Relaxed structures: Fm-3m Ag(111) on I4/mcm Nb5Si3(110)

5 cells of Ag(111) on 1 of Nb5Si3(110), with [1-21] along [001]; the film is strained by +1.0% and −1.7% in the plane and +0.4% along its normal. The learned potential PET-MAD placed the film on the substrate, for up to three pairs of terminations. DFT then relaxed up to 6 Å on each side of the interface, with the rest of the substrate held and the rest of the film rigid, and the same atoms of each slab alone.

The interface (Ag25Nb20Si12), relaxed in r2SCAN+rVV10:
57
Lattice="5.0515 0 0 2.5257 7.0929 0 0 0 38.4" pbc="T T F"
Si 5.05 1.261 7.162
Nb 1.278 3.547 7.2
Nb 3.773 3.546 7.204
Si 5.05 5.835 7.162
Nb 2.526 1.031 8.438
Nb 2.526 6.068 8.434
Si 2.522 3.549 9.462
Nb 5.051 2.128 9.661
Nb 5.048 4.965 9.661
Si 3.788 7.092 10.579
Si 6.313 7.092 10.579
Nb 2.527 2.075 11.633
Nb 2.524 5.02 11.635
Si 5.051 3.546 11.824
Nb 5.051 1.012 12.706
Nb 5.051 6.081 12.706
Si 2.526 1.213 14.158
Nb 1.263 3.546 14.158
Nb 3.789 3.546 14.158
Si 2.526 5.88 14.158
Nb 5.049 1.024 15.594
Nb 5.055 6.069 15.593
Si 5.053 3.547 16.511
Nb 2.537 2.122 16.744
Nb 2.521 4.972 16.739
Si 1.262 0.002 17.633
Si 6.311 7.09 17.638
Nb 5.036 2.069 18.706
Nb 5.041 5.021 18.707
Si 2.43 3.552 19.082
Nb 2.51 0.879 19.679
Nb 2.537 6.221 19.681
Ag 3.877 3.531 21.263
Ag 6.427 4.911 21.849
Ag 4.118 0.725 21.946
Ag 1.376 2.154 21.87
Ag 4.125 6.344 21.944
Ag 3.132 2.161 24.14
Ag 3.128 4.935 24.14
Ag 5.608 3.55 24.195
Ag 0.661 0.709 24.263
Ag 5.713 6.387 24.257
Ag 2.281 0.706 26.554
Ag 4.807 2.125 26.554
Ag 2.281 3.543 26.554
Ag 4.807 4.962 26.554
Ag 2.281 6.38 26.554
Ag 3.939 0.705 28.905
Ag 1.413 2.124 28.905
Ag 3.939 3.542 28.905
Ag 6.465 4.961 28.905
Ag 3.939 6.38 28.905
Ag 0.546 0.706 31.277
Ag 3.072 2.125 31.277
Ag 5.598 3.543 31.277
Ag 3.072 4.962 31.277
Ag 5.598 6.38 31.277

The strained slab of Fm-3m Ag(111) alone (Ag25), relaxed in r2SCAN+rVV10:
25
Lattice="5.0515 0 0 2.5257 7.0929 0 0 0 23.04" pbc="T T F"
Ag 4.031 0.704 6.796
Ag 1.505 2.119 6.795
Ag 4.03 3.541 6.796
Ag 6.557 4.958 6.798
Ag 4.031 6.375 6.799
Ag 0.635 0.699 9.171
Ag 3.16 2.117 9.168
Ag 5.684 3.535 9.167
Ag 3.159 4.953 9.171
Ag 5.686 6.372 9.17
Ag 2.279 0.698 11.522
Ag 4.805 2.117 11.522
Ag 2.279 3.535 11.522
Ag 4.805 4.954 11.522
Ag 2.279 6.373 11.522
Ag 3.936 0.698 13.873
Ag 1.411 2.116 13.873
Ag 3.936 3.535 13.873
Ag 6.462 4.953 13.873
Ag 3.936 6.372 13.873
Ag 0.543 0.698 16.245
Ag 3.069 2.117 16.245
Ag 5.595 3.535 16.245
Ag 3.069 4.954 16.245
Ag 5.595 6.373 16.245

The interface (Ag25Nb20Si12), relaxed in r2SCAN+rVV10:
57
Lattice="5.0515 0 0 2.5257 7.0929 0 0 0 38.4" pbc="T T F"
Nb 5.049 0.844 7.08
Nb 5.049 6.24 7.082
Si 5.054 3.547 7.65
Nb 2.527 2.056 8.105
Nb 2.524 5.035 8.11
Si 1.263 -0.001 9.129
Si 3.789 0 9.129
Nb 5.054 2.115 10.022
Nb 5.053 4.98 10.024
Si 2.526 3.544 10.283
Nb 2.527 1.027 11.178
Nb 2.528 6.064 11.177
Si 5.051 1.213 12.592
Nb 1.263 3.546 12.592
Nb 3.789 3.546 12.592
Si 5.051 5.88 12.592
Nb 2.526 1.012 14.044
Nb 2.526 6.081 14.044
Si 2.526 3.546 14.902
Nb 5.065 2.087 15.127
Nb 5.038 5.005 15.126
Si 3.788 -0.001 16.164
Si 3.789 7.092 16.167
Nb 2.537 2.126 17.091
Nb 2.514 4.965 17.09
Si 5.051 3.547 17.338
Nb 5.054 1.047 18.273
Nb 5.048 6.046 18.275
Si 2.532 1.189 19.576
Nb 3.788 3.55 19.636
Nb 6.311 3.543 19.64
Si 2.519 5.903 19.573
Ag 5.05 0.837 21.39
Ag 5.046 6.265 21.403
Ag 2.529 2.111 21.971
Ag 2.532 4.995 21.968
Ag 5.051 3.551 22.172
Ag 1.511 0.706 24.116
Ag 6.566 6.457 24.102
Ag 4.113 2.115 24.304
Ag 1.651 3.583 24.334
Ag 4.116 5.048 24.292
Ag 3.252 0.737 26.596
Ag 5.777 2.155 26.596
Ag 3.252 3.574 26.596
Ag 5.777 4.992 26.596
Ag 3.252 6.411 26.596
Ag 4.909 0.736 28.947
Ag 2.383 2.154 28.947
Ag 4.909 3.573 28.947
Ag 2.383 4.992 28.947
Ag 4.909 6.41 28.947
Ag 1.516 0.737 31.32
Ag 4.042 2.155 31.32
Ag 1.516 3.574 31.32
Ag 4.042 4.992 31.32
Ag 6.568 6.411 31.32

The interface (Ag25Nb20Si12), relaxed in r2SCAN+rVV10:
57
Lattice="5.0515 0 0 2.5257 7.0929 0 0 0 38.4" pbc="T T F"
Si 2.528 3.545 7.131
Nb 5.054 2.159 7.163
Nb 5.052 4.935 7.167
Nb 2.528 1.034 8.169
Nb 2.53 6.06 8.168
Nb 1.265 3.546 9.547
Nb 3.783 3.546 9.548
Si 5.05 1.225 9.562
Si 5.046 5.867 9.561
Nb 2.525 1.008 10.99
Nb 2.524 6.087 10.991
Si 2.523 3.547 11.881
Nb 5.051 2.095 12.082
Nb 5.051 4.998 12.082
Si 1.263 0 13.094
Si 3.789 0 13.094
Nb 2.526 2.095 14.105
Nb 2.526 4.998 14.105
Si 5.051 3.546 14.306
Nb 5.048 1.006 15.192
Nb 5.054 6.085 15.192
Si 2.533 1.214 16.644
Nb 3.788 3.545 16.649
Si 2.515 5.876 16.643
Nb 6.312 3.545 16.651
Nb 5.054 1.027 18.057
Nb 5.045 6.061 18.057
Si 5.049 3.544 19.028
Nb 2.53 2.103 19.147
Nb 2.517 4.986 19.146
Si 1.259 0.001 20.088
Si 6.311 7.088 20.074
Ag 5.035 2.131 21.36
Ag 5.017 4.953 21.354
Ag 2.461 3.551 21.793
Ag 2.534 0.8 22.127
Ag 2.523 6.299 22.131
Ag 4.155 3.565 24.066
Ag 4.199 0.769 24.316
Ag 1.597 2.177 24.282
Ag 6.643 4.946 24.29
Ag 4.199 6.363 24.317
Ag 0.775 0.713 26.62
Ag 3.301 2.132 26.62
Ag 5.827 3.55 26.62
Ag 3.301 4.969 26.62
Ag 5.827 6.388 26.62
Ag 2.433 0.712 28.97
Ag 4.958 2.131 28.97
Ag 2.433 3.55 28.97
Ag 4.959 4.968 28.97
Ag 2.433 6.387 28.97
Ag 4.092 0.713 31.343
Ag 1.566 2.132 31.343
Ag 4.091 3.55 31.343
Ag 6.617 4.969 31.343
Ag 4.091 6.387 31.343
